Relaxed surfaces of MnN2Mg2 (C2/m)

Miller indices refer to the conventional cell with roughly a = 12.4 Å, b = 4.3 Å, c = 9.8 Å, beta = 115.9°. A slab's termination, or an adsorbate's site, needn't be the most stable one. Unless it was free, the lattice is the bulk crystal's, which may come from another functional.

A (001) slab (16 Mg, 8 Mn and 16 N atoms, net moment 0.2 μB), relaxed in r2SCAN+rVV10 with the first 20 atoms held:
40
Lattice="4.2881 0 0 -2.1441 6.1213 0 0 0 30.2758" pbc="T T F"
Mg 0 0.988 11.452
N 2.144 4.912 11.633
Mg 0 5.083 11.566
N 2.144 1.208 11.688
Mn 2.144 3.131 12.037
Mn 2.144 1.013 13.527
N 2.144 2.936 13.876
N 0 5.353 13.931
Mg 2.144 5.183 13.998
Mg 0 3.157 14.112
N 0 2.949 16.164
Mg 2.144 3.191 16.222
Mg 0 5.126 16.184
N 2.144 5.318 16.164
Mn 0 1.07 16.362
Mn 2.144 1.098 18.206
Mg 2.144 5.098 18.346
N 2.144 2.971 18.403
Mg 0 3.163 18.383
N 0 5.34 18.404
N 2.144 1.214 7.128
N 2.144 4.906 7.123
Mg 0 0.897 7.193
Mg 0 5.219 7.196
Mn 2.144 3.063 7.406
Mn 0 3.078 9.16
Mg 2.144 0.961 9.357
N 0 1.195 9.393
N 0 4.948 9.389
Mg 2.144 5.131 9.39
Mg 2.144 3.126 20.537
Mg 0 5.141 20.458
N 0 2.957 20.658
N 2.144 5.327 20.73
Mn 0 1.131 21.018
Mn 2.144 5.174 22.585
Mg 0 3.186 22.821
N 0 0.983 22.913
N 2.144 3.391 23.017
Mg 2.144 1.296 23.092

A (001) slab (16 Mg, 8 Mn and 16 N atoms), relaxed in r2SCAN+rVV10:
40
Lattice="4.2881 0 0 -2.1441 6.1213 0 0 0 30.4839" pbc="T T F"
Mn 2.144 4.999 7.184
N 0 0.753 7.345
Mg 0 2.847 7.295
N 2.144 3.108 7.313
Mg 2.144 0.963 7.411
Mg 2.144 2.955 9.4
N 2.144 0.795 9.633
Mg 0 0.939 9.554
N 0 3.182 9.655
Mn 0 5.1 9.98
Mn 0 2.994 11.497
N 0 4.925 11.825
Mg 2.144 1.037 11.937
N 0 1.213 11.903
Mg 2.144 5.14 12.07
Mg 0 0.981 14.139
N 2.144 1.176 14.125
N 2.144 4.924 14.121
Mg 0 5.173 14.176
Mn 2.144 3.045 14.324
Mn 0 3.076 16.159
Mg 2.144 0.948 16.308
Mg 2.144 5.14 16.344
N 0 1.197 16.362
N 0 4.945 16.358
Mg 0 0.981 18.413
Mg 0 5.085 18.547
N 2.144 4.909 18.58
N 2.144 1.197 18.658
Mn 2.144 3.127 18.986
Mn 2.144 1.021 20.503
N 2.144 2.939 20.829
N 0 5.326 20.85
Mg 2.144 5.183 20.93
Mg 0 3.166 21.083
Mg 0 5.159 23.072
N 2.144 5.369 23.138
N 0 3.013 23.171
Mg 2.144 3.274 23.189
Mn 0 1.122 23.3

A (20-1) slab (16 Mg, 8 Mn and 16 N atoms), relaxed in r2SCAN+rVV10:
40
Lattice="4.2881 0 0 2.1441 9.2183 0 0 0 25.6592" pbc="T T F"
Mg 4.288 4.498 7.412
N 2.144 4.686 7.484
Mg 2.144 2.51 7.613
N 4.288 2.519 7.803
Mg 4.288 0.427 8.041
N 2.144 0.493 8.254
Mg 4.288 7.746 8.646
N 2.144 7.602 8.761
Mn 2.144 5.774 8.893
Mn 4.288 2.681 9.684
Mn 2.144 1.018 10.086
Mn 2.144 7.6 10.731
N 2.144 5.748 10.83
Mg 4.288 5.513 11.128
N 4.288 3.463 11.395
Mg 2.144 3.436 11.655
N 2.144 1.267 11.961
Mg 4.288 1.305 12.148
N 2.144 8.304 12.425
Mg 4.288 8.391 12.556
Mg 2.144 6.077 13.104
N 4.288 6.163 13.235
Mg 4.288 3.944 13.512
N 2.144 3.982 13.698
Mg 2.144 1.814 14.005
N 4.288 1.786 14.264
Mg 2.144 8.954 14.532
N 4.288 8.719 14.83
Mn 4.288 6.867 14.929
Mn 2.144 4.231 15.573
Mn 4.288 2.568 15.975
Mn 4.288 8.694 16.767
N 4.288 6.866 16.899
Mg 2.144 6.722 17.013
N 2.144 4.757 17.405
Mg 4.288 4.822 17.618
N 4.288 2.731 17.856
Mg 2.144 2.74 18.046
N 2.144 0.564 18.175
Mg 4.288 0.752 18.248
